Relaxed structures from a DFT study of an adatom of F on free-standing monolayer 1T-ZrS2

They can include metastable forms and reference structures, such as a clean host or a free molecule. Learned potentials proposed many of the starting structures, and made any amorphous part.

A slab (FS72Zr36, charge -2, net moment 1 μB), relaxed in r2SCAN+rVV10:
109
Lattice="22.0701 0 0 -11.035 19.1132 0 0 0 19" pbc="T T F"
S 12.895 1.053 7.247
S 11.036 4.241 7.219
S 9.189 7.438 7.218
S 12.884 7.44 7.222
S 16.573 7.424 7.241
S -3.67 10.625 7.233
S 0.001 10.613 7.223
S 3.675 10.624 7.233
S 7.358 10.642 7.244
S 14.715 10.643 7.24
S -1.845 13.81 7.224
S 1.848 13.811 7.231
S 0.002 16.986 7.235
S 9.178 1.053 7.253
S 7.321 4.228 7.274
S 14.753 4.226 7.269
S -1.819 7.409 7.29
S 1.824 7.409 7.286
S 5.5 7.424 7.251
S 11.036 10.666 7.267
S -5.53 13.835 7.289
S 5.532 13.832 7.283
S -3.708 16.99 7.287
S 3.709 16.99 7.285
S 5.453 1.041 7.385
S 16.621 1.039 7.384
S 0.002 4.199 7.444
S 3.626 4.204 7.384
S 18.447 4.205 7.38
S 9.209 13.877 7.381
S 12.864 13.876 7.379
S -7.398 17.017 7.444
S 7.401 17.016 7.441
S 1.657 0.958 7.832
S 20.415 0.96 7.829
S 11.038 17.202 7.83
Zr 11.035 -0.001 8.673
Zr 9.198 3.186 8.679
Zr 12.875 3.188 8.675
Zr -3.672 6.375 8.737
Zr 3.671 6.374 8.739
Zr 7.356 6.374 8.679
Zr 11.038 6.375 8.657
Zr 14.718 6.375 8.673
Zr -5.515 9.558 8.671
Zr -1.84 9.557 8.684
Zr 1.837 9.56 8.687
Zr 5.516 9.558 8.671
Zr 9.196 9.557 8.673
Zr 12.88 9.56 8.672
Zr -7.35 12.745 8.737
Zr -3.678 12.742 8.684
Zr -0.002 12.741 8.663
Zr 3.676 12.742 8.683
Zr 7.354 12.747 8.733
Zr -1.839 15.925 8.687
Zr 1.838 15.926 8.685
Zr -3.683 19.107 8.739
Zr 3.683 19.11 8.735
Zr 5.516 3.185 8.797
Zr 16.555 3.188 8.791
Zr 0 6.374 8.79
Zr 11.036 12.741 8.788
Zr -5.519 15.928 8.79
Zr 5.52 15.93 8.786
Zr 18.402 0.002 8.949
Zr -1.834 3.188 8.949
Zr 9.199 15.932 8.944
Zr 12.872 15.928 8.95
Zr 1.836 3.185 8.951
Zr -7.364 19.11 8.951
Zr 0.001 0.002 9.845
S 11.034 2.125 10.115
S 9.205 5.315 10.109
S 12.865 5.317 10.114
S -3.685 8.529 10.145
S 3.684 8.529 10.143
S 7.357 8.495 10.115
S 11.036 8.484 10.113
S 14.71 8.493 10.113
S -5.491 11.658 10.145
S -1.831 11.685 10.118
S 1.829 11.686 10.124
S 5.492 11.658 10.136
S 0 14.854 10.124
S -1.807 18.04 10.142
S 1.807 18.041 10.137
S 7.406 2.129 10.178
S 14.665 2.13 10.175
S 16.522 5.347 10.171
S 5.546 5.35 10.178
S -0.001 8.548 10.159
S 9.177 11.636 10.173
S 12.891 11.635 10.169
S -3.633 14.839 10.158
S 3.631 14.838 10.156
S 3.765 2.174 10.346
S 18.304 2.173 10.343
S -1.869 5.428 10.27
S 1.869 5.426 10.268
S -7.269 14.781 10.27
S 7.27 14.782 10.264
S 11.033 14.764 10.342
S -5.403 18.019 10.267
S 5.401 18.017 10.265
S -0.001 2.506 10.548
S -8.868 17.86 10.548
S 8.869 17.862 10.544
F 0 0.002 11.782

A slab (FS72Zr36, charge +2, net moment 1 μB), relaxed in HSE06:
109
Lattice="22.0655 0 0 -11.0328 19.1093 0 0 0 19" pbc="T T F"
S 7.378 17 7.342
S 20.237 1.028 7.373
S 1.962 1.133 7.38
S 16.431 1.136 7.358
S 0.033 4.256 7.435
S 18.363 4.258 7.428
S 9.199 13.66 7.353
S -5.512 13.799 7.446
S 1.831 13.795 7.428
S 5.521 13.763 7.402
S 12.871 13.771 7.422
S -7.328 17.009 7.429
S 3.648 17.008 7.403
S 11.011 17.011 7.368
S 5.55 1.089 7.504
S 9.191 1.088 7.522
S 12.836 1.09 7.488
S 3.718 4.261 7.507
S 14.673 4.265 7.497
S -1.837 7.433 7.451
S 1.862 7.423 7.48
S 5.538 7.413 7.524
S 12.852 7.418 7.525
S 16.528 7.428 7.481
S -3.682 10.611 7.464
S 0.003 10.608 7.458
S 3.69 10.589 7.466
S 7.362 10.568 7.487
S 11.031 10.571 7.494
S 14.7 10.595 7.478
S -1.842 13.805 7.455
S -3.67 17.009 7.476
S -0.015 17.008 7.465
S 7.369 4.253 7.555
S 11.018 4.255 7.551
S 9.195 7.411 7.55
Zr 18.234 0.084 8.646
Zr 9.192 15.748 8.639
Zr 0.162 0.091 8.679
Zr -1.837 3.191 8.803
Zr -9.187 15.92 8.795
Zr 5.509 15.919 8.764
Zr 3.739 0.001 8.91
Zr 7.373 0.001 8.944
Zr 11.019 0 8.932
Zr 14.654 -0.001 8.884
Zr 1.871 3.236 8.914
Zr 16.524 3.233 8.9
Zr -3.671 6.379 8.878
Zr -0.003 6.378 8.881
Zr 3.688 6.383 8.947
Zr 14.704 6.382 8.945
Zr 5.511 9.541 8.933
Zr 12.88 9.541 8.942
Zr -5.511 9.556 8.907
Zr -1.838 9.558 8.893
Zr 1.836 9.556 8.899
Zr -7.343 12.739 8.872
Zr -3.673 12.737 8.89
Zr -0.003 12.736 8.88
Zr 3.667 12.738 8.852
Zr 7.328 12.69 8.882
Zr 11.063 12.692 8.894
Zr -5.509 15.915 8.875
Zr -1.838 15.919 8.896
Zr 1.833 15.914 8.852
Zr 5.534 3.194 8.98
Zr 9.197 3.189 8.999
Zr 12.86 3.193 8.967
Zr 7.361 6.368 8.999
Zr 11.032 6.368 8.999
Zr 9.196 9.539 8.965
S 9.192 18.044 10.069
S -0.009 2.077 10.237
S 18.399 2.066 10.22
S 7.39 14.902 10.202
S 10.99 14.9 10.214
S -9.237 18.059 10.234
S 5.567 18.055 10.205
S 14.733 2.105 10.338
S -1.838 5.267 10.288
S 16.574 5.303 10.344
S -3.667 8.484 10.327
S -0.003 8.487 10.325
S -5.519 11.691 10.324
S -1.833 11.681 10.322
S 1.848 11.694 10.312
S 5.509 11.705 10.326
S 9.192 11.707 10.335
S 12.88 11.702 10.339
S -7.389 14.882 10.281
S -3.685 14.862 10.321
S 0.018 14.862 10.311
S 3.714 14.883 10.257
S -5.524 18.028 10.347
S 1.858 18.026 10.327
S 3.662 2.112 10.357
S 7.355 2.106 10.408
S 11.045 2.104 10.399
S 1.82 5.309 10.351
S 5.503 5.314 10.409
S 9.198 5.309 10.434
S 12.891 5.308 10.404
S 3.666 8.508 10.365
S 7.347 8.512 10.399
S 11.044 8.51 10.402
S 14.727 8.503 10.369
S -1.832 18.028 10.362
F 9.164 18.022 11.658

A slab (FS72Zr36, charge +2, net moment 1 μB), relaxed in HSE06:
109
Lattice="22.0655 0 0 -11.0328 19.1093 0 0 0 19" pbc="T T F"
S -5.519 13.689 7.016
S -1.803 13.779 7.007
S -3.663 16.951 7.019
S 5.42 0.991 7.126
S 9.211 1.077 7.099
S 7.302 4.237 7.12
S -3.679 10.542 7.079
S 14.698 10.524 7.111
S 0.003 10.605 7.101
S 3.698 10.656 7.125
S 1.91 13.842 7.09
S -7.397 16.771 7.11
S 0.077 17.008 7.07
S 12.945 1.063 7.222
S 11.012 4.204 7.191
S 16.564 7.348 7.246
S 5.493 7.432 7.177
S 9.156 7.39 7.172
S 12.868 7.365 7.183
S 11.018 10.6 7.178
S 7.376 10.668 7.174
S 12.838 13.728 7.189
S 5.595 13.903 7.233
S 14.767 4.192 7.313
S -1.873 7.386 7.291
S 1.757 7.427 7.264
S 3.803 17.038 7.258
S 3.427 4.236 7.418
S 9.242 13.981 7.401
S 16.698 1.061 7.502
S 18.459 4.192 7.555
S -0.112 4.266 7.616
S 7.554 17.091 7.563
S 20.486 1.065 8.112
S 11.216 17.402 8.157
S 1.926 1.217 8.393
Zr 5.527 3.231 8.444
Zr -3.621 12.675 8.437
Zr -5.385 15.72 8.433
Zr -1.769 15.901 8.417
Zr 14.747 12.576 8.538
Zr 0.052 12.762 8.462
Zr -7.113 18.696 8.534
Zr -3.599 19.078 8.45
Zr 0.044 19.092 8.549
Zr 9.193 3.16 8.619
Zr 11.01 6.338 8.605
Zr 7.337 6.39 8.638
Zr 3.683 6.477 8.628
Zr 9.184 9.529 8.587
Zr 12.851 9.492 8.592
Zr 16.548 9.495 8.583
Zr -1.853 9.612 8.575
Zr 1.86 9.626 8.557
Zr 5.521 9.61 8.565
Zr 3.718 12.786 8.569
Zr 7.378 12.768 8.649
Zr 1.891 15.938 8.557
Zr 14.747 0.006 8.748
Zr 12.864 3.172 8.663
Zr 14.679 6.35 8.68
Zr 11.008 12.653 8.688
Zr 18.339 6.388 8.826
Zr -0.108 6.578 8.836
Zr 12.972 15.612 8.772
Zr 5.565 15.964 8.767
Zr 16.515 3.197 8.898
Zr 18.423 0.03 9.111
Zr 9.227 15.936 9.104
Zr 1.613 3.65 9.171
Zr 20.13 3.27 9.26
S 3.329 1.782 9.911
S 7.233 2.07 9.931
S -1.817 11.747 9.94
S -3.603 14.81 9.889
S -0.006 14.867 9.917
S -1.861 18 9.909
S 10.965 2.075 10.035
S 5.494 5.227 10.01
S 9.149 5.267 10.033
S 7.327 8.487 10.026
S 11.012 8.462 10.026
S 14.701 8.505 10.047
S 3.691 8.594 10.03
S 12.933 11.601 10.026
S -5.456 11.673 9.95
S 1.837 11.746 9.969
S 5.507 11.689 10.03
S -7.172 14.713 10.024
S -5.391 17.878 9.982
S 1.776 18.016 10.046
Zr -0.041 0.13 10.133
S 12.812 5.299 10.081
S -3.688 8.622 10.085
S 0 8.705 10.111
S 9.182 11.607 10.078
S 3.648 14.855 10.058
S 14.602 2.115 10.2
S 16.468 5.383 10.231
S -8.915 17.719 10.209
S 11.154 14.665 10.256
S 7.305 14.776 10.261
S 5.399 18 10.297
S -1.895 5.592 10.385
S 1.873 5.71 10.371
S 18.228 2.194 10.523
S 8.907 17.88 10.729
S -0.034 2.652 10.798
F 0.241 0.016 11.993

A slab (FS72Zr36, charge +1, net moment 2 μB), relaxed in HSE06:
109
Lattice="22.0655 0 0 -11.0328 19.1093 0 0 0 19" pbc="T T F"
S 9.167 1.049 7.22
S 12.903 1.049 7.219
S 11.036 4.234 7.194
S 1.821 7.384 7.249
S 5.495 7.408 7.212
S 9.188 7.435 7.191
S 12.884 7.436 7.194
S 16.576 7.411 7.218
S -3.677 10.615 7.179
S 0.001 10.601 7.161
S 3.68 10.615 7.17
S 7.364 10.647 7.211
S 14.708 10.647 7.219
S -1.851 13.808 7.166
S 1.852 13.809 7.161
S 5.549 13.841 7.248
S 0.001 16.986 7.179
S 7.303 4.212 7.252
S 14.767 4.214 7.254
S -1.817 7.385 7.252
S 11.037 10.679 7.251
S -5.544 13.841 7.258
S -3.725 16.99 7.258
S 3.729 16.991 7.252
S 5.412 1.023 7.414
S 16.659 1.024 7.412
S 3.595 4.169 7.41
S 18.475 4.171 7.411
S 9.22 13.913 7.41
S 12.854 13.911 7.412
S 0.003 4.151 7.494
S -7.432 17.032 7.497
S 7.44 17.032 7.496
S 1.634 0.939 7.937
S 20.438 0.939 7.936
S 11.036 17.225 7.936
Zr 9.196 3.182 8.636
Zr 12.875 3.182 8.636
Zr 7.356 6.369 8.631
Zr 11.035 6.369 8.613
Zr 14.714 6.369 8.635
Zr -5.513 9.554 8.619
Zr -1.837 9.553 8.613
Zr 1.842 9.553 8.608
Zr 5.518 9.554 8.608
Zr 9.196 9.554 8.63
Zr 12.875 9.554 8.635
Zr -3.675 12.738 8.617
Zr 0.003 12.738 8.575
Zr 3.681 12.738 8.607
Zr -1.836 15.924 8.618
Zr 1.841 15.924 8.613
Zr 0.003 19.107 8.619
Zr -3.671 6.365 8.7
Zr 3.676 6.365 8.695
Zr -7.354 12.744 8.704
Zr 7.359 12.744 8.694
Zr -3.68 19.106 8.704
Zr 3.685 19.106 8.701
Zr 5.519 3.184 8.788
Zr 16.552 3.184 8.788
Zr 0.002 6.37 8.753
Zr 11.035 12.738 8.786
Zr -5.512 15.922 8.761
Zr 5.518 15.923 8.753
Zr -1.829 3.188 9.035
Zr 1.835 3.188 9.037
Zr -9.184 15.927 9.036
Zr 9.189 15.927 9.038
Zr -7.352 19.1 9.039
Zr 7.357 19.1 9.038
Zr 0.002 -0.001 9.934
S -1.819 11.685 10.037
S 1.828 11.685 10.031
S 0.004 14.842 10.037
S 7.418 2.123 10.14
S 11.035 2.115 10.063
S 14.653 2.121 10.139
S 9.206 5.314 10.057
S 12.864 5.313 10.059
S 5.548 5.362 10.135
S 16.522 5.36 10.138
S -3.672 8.537 10.078
S 3.679 8.538 10.071
S 7.35 8.497 10.056
S 11.034 8.481 10.057
S 14.719 8.495 10.063
S 0.005 8.564 10.091
S 9.164 11.625 10.134
S 12.903 11.624 10.139
S -5.473 11.655 10.081
S 5.478 11.654 10.07
S -3.612 14.825 10.099
S 3.618 14.823 10.091
S -1.797 18.023 10.081
S 1.803 18.021 10.078
S -1.863 5.467 10.256
S 1.87 5.468 10.255
S -7.23 14.758 10.261
S 7.232 14.755 10.255
S -5.362 17.992 10.262
S 5.366 17.989 10.257
S 3.791 2.187 10.376
S 18.28 2.187 10.375
S 11.036 14.733 10.375
S 0.002 2.531 10.623
S -8.839 17.842 10.625
S 8.843 17.842 10.625
F 0.002 -0.001 11.839

A slab (FS72Zr36, charge +1), relaxed in HSE06:
109
Lattice="22.0655 0 0 -11.0328 19.1093 0 0 0 19" pbc="T T F"
S 7.328 4.21 7.141
S -0.014 10.596 7.124
S 3.709 10.624 7.115
S -1.839 13.759 7.116
S 1.891 13.803 7.099
S 0.048 16.972 7.104
S 9.206 1.049 7.152
S 12.93 1.056 7.185
S 11.012 4.216 7.205
S -1.891 7.415 7.249
S 1.778 7.42 7.206
S 5.528 7.412 7.163
S 9.174 7.394 7.208
S 12.869 7.406 7.234
S -3.701 10.576 7.177
S 7.396 10.632 7.192
S -5.535 13.728 7.237
S 5.593 13.843 7.204
S -3.696 16.903 7.192
S 3.776 16.995 7.201
S 5.418 0.889 7.318
S 3.495 4.21 7.33
S 14.751 4.219 7.268
S 16.55 7.395 7.27
S 11.046 10.628 7.267
S 14.699 10.597 7.266
S 16.683 1.048 7.375
S 18.448 4.204 7.441
S -0.124 4.275 7.439
S 12.882 13.841 7.433
S 9.266 13.889 7.373
S -7.374 16.832 7.427
S 7.492 17.043 7.423
S 20.542 0.992 7.966
S 11.149 17.262 7.96
S 2.044 1.158 8.363
Zr 5.552 3.181 8.46
Zr 1.864 9.599 8.538
Zr 0.049 12.744 8.51
Zr -1.767 15.888 8.523
Zr 9.212 3.144 8.647
Zr 12.879 3.161 8.635
Zr 11.022 6.341 8.639
Zr 3.697 6.443 8.576
Zr 9.197 9.538 8.64
Zr -1.859 9.596 8.616
Zr 5.534 9.587 8.57
Zr -3.632 12.667 8.607
Zr 3.72 12.758 8.559
Zr 1.897 15.916 8.552
Zr -3.581 19.055 8.563
Zr 0.059 19.072 8.557
Zr 14.691 6.35 8.689
Zr 7.349 6.369 8.654
Zr -0.112 6.55 8.742
Zr 12.864 9.514 8.686
Zr 16.532 9.523 8.681
Zr 7.386 12.759 8.664
Zr -5.395 15.704 8.727
Zr 5.57 15.932 8.71
Zr 3.729 19.091 8.661
Zr 16.533 3.174 8.785
Zr 18.342 6.373 8.781
Zr 11.035 12.697 8.78
Zr 14.709 12.666 8.77
Zr 9.243 15.95 8.937
Zr 7.421 19.105 8.94
Zr 1.598 3.618 8.978
Zr -7.076 18.654 8.964
Zr 20.152 3.207 9.081
Zr 12.873 15.818 9.074
S 3.332 1.899 9.928
Zr 0.041 0.002 10.01
S 7.279 2.1 9.997
S 11.011 2.069 10.04
S 5.48 5.213 10.003
S 3.687 8.539 10.005
S 7.32 8.464 10.048
S -1.772 11.696 10.026
S 1.86 11.698 9.975
S 5.499 11.658 10.03
S 0.047 14.839 9.968
S 3.663 14.832 10.035
S -1.771 17.996 9.991
S 1.832 18.007 10.022
S 14.647 2.092 10.125
S 9.159 5.262 10.06
S 12.834 5.272 10.085
S 11.005 8.445 10.086
S 14.703 8.467 10.119
S -3.661 8.555 10.114
S 0.022 8.632 10.087
S -5.435 11.63 10.107
S 9.159 11.606 10.126
S -3.525 14.78 10.074
S 16.497 5.33 10.184
S 12.886 11.59 10.178
S 7.296 14.781 10.194
S -5.209 17.871 10.249
S 5.435 18.001 10.194
S -1.866 5.51 10.277
S 1.86 5.625 10.263
S -7.171 14.705 10.265
S 18.264 2.153 10.37
S 11.019 14.707 10.364
S -0.022 2.579 10.608
S -8.786 17.769 10.601
S 8.894 17.849 10.574
F 0.062 0.012 11.901

A slab (FS72Zr36, net moment 1 μB), relaxed in HSE06:
109
Lattice="22.0655 0 0 -11.0328 19.1093 0 0 0 19" pbc="T T F"
S 1.865 1.075 7.263
S 5.523 1.065 7.306
S 9.195 1.065 7.312
S 12.868 1.065 7.306
S 16.526 1.075 7.263
S 20.228 1.083 7.256
S 3.685 4.249 7.306
S 7.359 4.247 7.316
S 11.032 4.248 7.316
S 14.706 4.249 7.306
S 0.009 4.254 7.291
S 18.381 4.254 7.291
S -1.837 7.434 7.302
S 1.844 7.432 7.307
S 5.521 7.429 7.313
S 9.195 7.428 7.316
S 12.87 7.429 7.313
S 16.547 7.432 7.307
S -3.676 10.615 7.308
S 0.002 10.615 7.309
S 3.68 10.611 7.307
S 7.357 10.609 7.306
S 11.034 10.609 7.306
S 14.711 10.611 7.307
S -5.512 13.799 7.302
S -1.837 13.801 7.308
S 1.837 13.799 7.302
S 5.515 13.79 7.291
S 9.195 13.772 7.264
S 12.876 13.79 7.291
S -7.343 16.989 7.291
S -3.673 16.988 7.306
S -0.002 16.988 7.306
S 3.668 16.989 7.291
S 7.337 16.974 7.256
S 11.053 16.975 7.256
Zr 0.023 0.012 8.65
Zr 18.368 0.012 8.649
Zr 9.195 15.899 8.65
Zr 7.357 0 8.742
Zr 11.034 0 8.742
Zr -1.837 3.185 8.711
Zr 1.84 3.186 8.732
Zr 5.518 3.184 8.743
Zr 12.873 3.184 8.743
Zr 16.551 3.187 8.732
Zr -3.676 6.369 8.732
Zr 0.001 6.369 8.732
Zr 3.679 6.369 8.742
Zr 14.711 6.369 8.742
Zr -5.515 9.554 8.742
Zr -1.837 9.554 8.741
Zr 1.84 9.554 8.742
Zr 5.518 9.554 8.742
Zr 9.195 9.554 8.743
Zr 12.873 9.554 8.742
Zr -7.354 12.74 8.732
Zr -3.676 12.739 8.74
Zr 0.001 12.739 8.741
Zr 3.679 12.739 8.732
Zr 7.354 12.739 8.732
Zr 11.036 12.739 8.732
Zr -9.192 15.924 8.711
Zr -5.515 15.923 8.732
Zr -1.837 15.924 8.742
Zr 1.841 15.923 8.732
Zr 5.517 15.924 8.711
Zr -7.352 19.107 8.732
Zr 3.677 19.107 8.732
Zr 9.195 3.184 8.751
Zr 7.357 6.369 8.751
Zr 11.034 6.369 8.751
S -0.005 2.102 10.134
S 18.395 2.102 10.134
S 7.371 14.878 10.134
S 11.02 14.878 10.134
S 9.195 18.047 10.087
S -9.213 18.052 10.134
S 5.539 18.052 10.134
S 3.672 2.118 10.166
S 7.354 2.121 10.179
S 11.037 2.121 10.178
S 14.719 2.118 10.166
S -1.837 5.299 10.158
S 1.836 5.303 10.168
S 5.515 5.306 10.179
S 9.195 5.308 10.184
S 12.876 5.306 10.179
S 16.554 5.303 10.168
S -3.676 8.489 10.171
S 0.001 8.489 10.171
S 3.679 8.493 10.176
S 7.356 8.496 10.179
S 11.034 8.496 10.179
S 14.712 8.493 10.176
S -5.518 11.679 10.171
S -1.837 11.677 10.174
S 1.843 11.679 10.171
S 5.52 11.683 10.168
S 9.195 11.686 10.167
S 12.871 11.683 10.168
S -7.361 14.867 10.158
S -3.679 14.864 10.171
S 0.004 14.864 10.171
S 3.686 14.867 10.158
S -5.521 18.046 10.168
S -1.837 18.047 10.175
S 1.846 18.046 10.168
F 9.195 18.048 11.744

A slab (FS72Zr36, charge +1), relaxed in HSE06:
109
Lattice="22.0655 0 0 -11.0328 19.1093 0 0 0 19" pbc="T T F"
S 7.322 4.217 7.145
S 5.526 7.426 7.148
S -0.023 10.619 7.103
S 3.704 10.644 7.098
S -1.852 13.783 7.122
S 1.88 13.824 7.096
S 0.033 16.988 7.119
S 9.19 1.057 7.174
S 12.914 1.066 7.193
S 10.999 4.226 7.208
S -1.901 7.434 7.215
S 1.774 7.436 7.176
S 9.167 7.409 7.204
S 12.856 7.424 7.226
S 16.534 7.414 7.248
S -3.714 10.601 7.164
S 7.392 10.651 7.186
S 5.588 13.86 7.203
S -3.71 16.921 7.223
S 3.765 17.008 7.205
S 3.498 4.22 7.309
S 14.735 4.231 7.257
S 11.039 10.649 7.268
S 14.687 10.623 7.264
S -5.547 13.755 7.255
S 5.405 0.892 7.354
S 16.67 1.056 7.368
S 18.432 4.215 7.412
S -0.137 4.288 7.4
S 9.262 13.904 7.381
S 7.485 17.052 7.424
S 12.875 13.865 7.454
S -7.381 16.854 7.469
S 20.534 0.998 7.952
S 11.148 17.272 7.978
S 2.036 1.161 8.372
Zr 5.546 3.194 8.468
Zr 1.855 9.613 8.511
Zr 0.041 12.759 8.503
Zr 3.712 12.772 8.55
Zr -1.775 15.903 8.544
Zr 12.871 3.175 8.636
Zr 7.341 6.385 8.647
Zr 11.014 6.355 8.636
Zr 3.689 6.456 8.553
Zr -1.868 9.611 8.589
Zr 5.526 9.602 8.555
Zr 9.189 9.554 8.636
Zr -3.641 12.682 8.61
Zr 1.889 15.93 8.559
Zr -3.589 19.069 8.598
Zr 0.05 19.086 8.576
Zr 9.204 3.159 8.659
Zr 14.682 6.364 8.673
Zr 18.334 6.385 8.747
Zr -0.119 6.564 8.704
Zr 12.856 9.529 8.682
Zr 16.525 9.536 8.666
Zr 7.377 12.773 8.665
Zr 5.562 15.945 8.713
Zr 3.721 19.104 8.663
Zr 16.524 3.188 8.769
Zr 11.028 12.713 8.792
Zr 14.701 12.679 8.782
Zr -5.402 15.719 8.762
Zr 18.445 0.009 8.934
Zr 1.59 3.631 8.934
Zr 9.236 15.965 8.944
Zr 20.144 3.22 9.05
Zr -7.084 18.666 9.018
Zr 12.867 15.829 9.109
S 3.312 1.923 9.936
Zr 0.026 0.023 10.013
S 7.271 2.124 10.015
S 5.465 5.235 9.995
S 7.307 8.48 10.04
S 3.674 8.551 9.983
S -1.777 11.7 10.015
S 1.851 11.705 9.96
S 5.487 11.668 10.022
S 0.043 14.844 9.975
S 3.655 14.841 10.035
S -1.774 18.008 10.017
S 1.828 18.02 10.032
S 11.006 2.088 10.051
S 14.644 2.111 10.121
S 9.15 5.283 10.06
S 12.831 5.29 10.079
S 10.996 8.459 10.082
S 14.7 8.479 10.108
S -3.666 8.565 10.088
S 0.013 8.641 10.056
S -5.44 11.635 10.108
S 9.146 11.616 10.129
S -3.528 14.783 10.094
S 16.494 5.347 10.161
S -1.874 5.527 10.242
S 1.846 5.633 10.229
S 12.877 11.598 10.185
S 7.286 14.795 10.198
S 5.428 18.018 10.194
S -7.181 14.712 10.294
S -5.21 17.881 10.291
S 18.26 2.175 10.351
S 11.001 14.718 10.382
S -0.033 2.606 10.58
S -8.808 17.787 10.634
S 8.879 17.87 10.577
F 0.036 0.052 11.904

A slab (FS72Zr36, charge +2, net moment 1 μB), relaxed in r2SCAN+rVV10:
109
Lattice="22.0701 0 0 -11.035 19.1132 0 0 0 19" pbc="T T F"
S -1.816 13.781 7.043
S 5.442 0.984 7.124
S 9.216 1.08 7.125
S 7.318 4.243 7.136
S -3.694 10.552 7.116
S -0.006 10.612 7.112
S 3.703 10.657 7.13
S -5.526 13.688 7.066
S 1.903 13.843 7.102
S -7.391 16.761 7.129
S -3.665 16.948 7.055
S 0.068 17.013 7.094
S 12.937 1.071 7.238
S 11.013 4.215 7.228
S 1.761 7.437 7.245
S 5.507 7.437 7.182
S 9.166 7.397 7.212
S 12.863 7.377 7.233
S 14.691 10.531 7.167
S 11.024 10.603 7.23
S 7.388 10.665 7.199
S 12.843 13.729 7.235
S 5.598 13.896 7.237
S 14.754 4.205 7.329
S -1.887 7.402 7.282
S 16.549 7.364 7.272
S 3.795 17.039 7.257
S 3.444 4.246 7.376
S 9.251 13.963 7.41
S 16.688 1.064 7.48
S 18.446 4.203 7.526
S 7.546 17.085 7.534
S -0.119 4.274 7.557
S 20.49 1.058 8.051
S 11.193 17.381 8.103
S 1.94 1.208 8.344
Zr 5.523 3.225 8.44
Zr -3.625 12.677 8.494
Zr 0.05 12.763 8.49
Zr -5.384 15.723 8.484
Zr -1.768 15.903 8.458
Zr -7.103 18.699 8.542
Zr -3.594 19.083 8.484
Zr 3.684 6.476 8.618
Zr 9.183 9.533 8.64
Zr 16.547 9.501 8.635
Zr -1.856 9.613 8.598
Zr 1.859 9.627 8.563
Zr 5.522 9.61 8.584
Zr 14.744 12.588 8.6
Zr 3.718 12.786 8.58
Zr 1.89 15.941 8.575
Zr 0.045 19.097 8.581
Zr 9.191 3.162 8.655
Zr 12.864 3.174 8.699
Zr 11.009 6.341 8.66
Zr 7.335 6.388 8.668
Zr 14.68 6.354 8.723
Zr 12.85 9.497 8.659
Zr 11.011 12.662 8.74
Zr 7.377 12.769 8.674
Zr 14.75 0.006 8.753
Zr 18.341 6.388 8.829
Zr -0.108 6.576 8.809
Zr 12.971 15.64 8.807
Zr 5.564 15.965 8.768
Zr 16.518 3.198 8.892
Zr 18.43 0.03 9.075
Zr 1.611 3.645 9.111
Zr 9.228 15.941 9.086
Zr 20.136 3.264 9.21
S 3.338 1.802 9.881
S -3.6 14.816 9.948
S 7.221 2.074 9.961
S 5.475 5.222 10.023
S 3.684 8.585 10.042
S -5.456 11.675 10.015
S -1.808 11.741 9.984
S 1.842 11.742 9.991
S 0.003 14.867 9.955
S -5.391 17.892 10.022
S -1.858 18.006 9.954
Zr -0.029 0.121 10.084
S 10.967 2.075 10.078
S 9.139 5.267 10.082
S 12.817 5.295 10.134
S 7.315 8.486 10.067
S 11.006 8.464 10.093
S 14.707 8.502 10.109
S -3.679 8.61 10.119
S 0.005 8.689 10.12
S 9.174 11.619 10.129
S 12.929 11.613 10.097
S 5.501 11.69 10.056
S -7.18 14.727 10.079
S 3.653 14.857 10.076
S 1.786 18.019 10.073
S 14.619 2.11 10.22
S -8.889 17.743 10.234
S 16.485 5.372 10.253
S 1.868 5.689 10.349
S 11.142 14.698 10.292
S 7.303 14.79 10.273
S 5.414 18.009 10.294
S -1.885 5.576 10.368
S 18.25 2.188 10.501
S 8.916 17.896 10.706
S -0.032 2.646 10.751
F 0.235 0.028 11.957
